Relaxed surfaces of Li3AsO4 (Pmn21)

Miller indices refer to the conventional cell with roughly a = 6.3 Å, b = 5.4 Å, c = 5.0 Å. A slab's termination, or an adsorbate's site, needn't be the most stable one. Unless it was free, the lattice is the bulk crystal's, which may come from another functional.

A (010) slab (4 As, 12 Li and 16 O atoms), relaxed in r2SCAN+rVV10:
32
Lattice="4.9208 0 0 0 6.226 0 0 0 22.948" pbc="T T F"
O 3.047 1.71 7.121
O 3.047 4.516 7.121
Li 4.909 1.56 7.178
Li 4.909 4.666 7.178
O 0.791 3.113 7.84
Li 2.517 0 7.887
As 2.497 3.113 7.871
O 0.548 0 8.113
O 3.003 3.113 9.499
As 0.007 0 9.726
O 3.239 0 9.75
Li 0.049 3.113 9.7
O 0.568 1.389 10.512
O 0.568 4.837 10.512
Li 2.511 1.578 10.562
Li 2.511 4.648 10.562
Li 0.05 1.535 12.386
O 3.028 1.724 12.436
O 3.028 4.502 12.436
Li 0.05 4.691 12.386
Li 2.509 0 13.248
O 0.779 3.113 13.198
As 2.468 3.113 13.222
O 0.542 0 13.449
O 3.008 3.113 14.835
As 0.037 0 15.077
O 3.252 0 15.108
Li 0.057 3.113 15.061
O 0.586 1.403 15.827
Li 2.449 1.553 15.77
Li 2.449 4.673 15.77
O 0.586 4.823 15.827

A (110) slab (6 As, 18 Li and 24 O atoms), relaxed in r2SCAN+rVV10:
48
Lattice="4.9208 0 0 0 8.2057 0 0 0 25.5514" pbc="T T F"
Li 2.463 7.534 7.176
O 0.589 7.728 7.184
Li 4.916 5.957 7.463
O 3.043 5.774 7.551
O 0.608 2.151 8.143
Li 2.464 2.317 8.176
O 3.258 0.617 8.341
As 0.045 0.588 8.371
O 0.781 5.218 9.015
As 2.475 5.239 9.044
Li 0.05 3.482 9.4
O 3.028 3.668 9.361
O 0.543 0.034 9.903
Li 2.513 8.162 10.061
O 3.002 6.286 10.269
Li 0.046 6.412 10.419
Li 2.503 2.911 11.114
O 0.548 3.03 11.246
Li 0.045 1.152 11.405
O 3.017 1.06 11.575
Li 2.502 5.824 12.088
O 0.561 5.643 12.165
As 0.005 4.071 12.463
O 3.233 4.093 12.487
O 0.773 0.509 13.065
As 2.466 0.53 13.088
O 3.021 7.164 13.387
Li 0.041 6.983 13.463
O 0.557 3.541 13.976
Li 2.505 3.449 14.147
O 3.008 1.572 14.305
Li 0.043 1.691 14.438
Li 2.506 6.395 15.132
O 0.542 6.521 15.283
Li 0.053 4.646 15.491
O 3.003 4.568 15.649
O 0.567 0.934 16.191
Li 2.51 1.12 16.151
As 0.015 7.568 16.507
O 3.241 7.589 16.536
O 0.798 3.985 17.211
As 2.505 4.014 17.181
Li 0.004 2.285 17.376
O 3.069 2.45 17.408
O 0.583 7.034 18.001
Li 2.456 6.851 18.088
O 3.05 5.079 18.368
Li 0.002 5.273 18.375

A (120) slab (10 As, 30 Li and 40 O atoms), relaxed in r2SCAN+rVV10:
80
Lattice="4.9208 0 0 0 13.5508 0 0 0 27.1498" pbc="T T F"
Li 0 3.681 7.129
O 3.054 3.461 7.154
Li 2.468 5.247 7.346
O 0.595 5.45 7.407
O 3.044 0.885 8.275
O 0.788 2.464 8.349
Li 4.908 0.776 8.381
As 2.492 2.469 8.396
O 3.261 6.146 8.836
As 0.047 6.107 8.858
O 0.611 7.665 9.125
Li 2.468 7.816 9.202
Li 4.904 11.45 9.64
O 3.036 11.305 9.656
Li 2.511 13.183 9.661
O 2.992 3.135 9.883
O 0.541 13.261 9.862
Li 0.046 3.218 10.063
O 0.542 5.108 10.147
Li 2.515 4.979 10.263
Li 0.052 8.551 10.728
O 3.029 8.75 10.741
O 0.781 10.325 10.902
As 2.478 10.346 10.919
As 0.004 0.356 11.342
O 3.235 0.366 11.37
O 0.564 1.944 11.498
Li 2.508 2.149 11.474
Li 0.047 5.724 11.915
O 3.018 5.585 12.045
Li 2.506 7.49 12.177
O 0.551 7.561 12.348
O 3.008 10.956 12.41
Li 0.048 11.028 12.595
O 0.567 12.95 12.619
Li 2.51 12.801 12.756
Li 0.045 2.838 13.149
O 3.023 3.029 13.126
O 0.775 4.605 13.3
As 2.468 4.618 13.325
As 0.008 8.18 13.825
O 3.236 8.194 13.85
O 0.563 9.77 14.024
Li 2.505 9.96 14
Li 0.049 13.548 14.394
O 3.028 13.399 14.531
Li 2.509 1.771 14.555
O 0.547 1.842 14.739
O 3.011 5.237 14.802
Li 0.046 5.308 14.972
O 0.558 7.214 15.105
Li 2.507 7.074 15.234
Li 0.047 10.649 15.676
O 3.024 10.854 15.652
O 0.775 12.433 15.78
As 2.465 12.442 15.808
As 0.018 2.453 16.231
O 3.242 2.473 16.248
O 0.568 4.049 16.409
Li 2.512 4.248 16.422
Li 0.054 7.819 16.887
O 3.002 7.691 17.003
Li 2.506 9.58 17.087
O 0.532 9.664 17.267
O 3.001 13.089 17.288
Li 2.444 1.349 17.51
O 0.575 1.494 17.494
Li 0.05 13.167 17.489
Li 0.007 4.983 17.948
O 3.071 5.134 18.025
O 0.801 6.653 18.314
As 2.507 6.691 18.292
As 0.032 10.33 18.754
O 3.249 10.334 18.801
Li 2.447 12.022 18.769
O 0.583 11.914 18.875
O 3.056 7.348 19.743
Li 0.008 7.551 19.804
Li 2.46 9.118 20.02
O 0.593 9.338 19.996
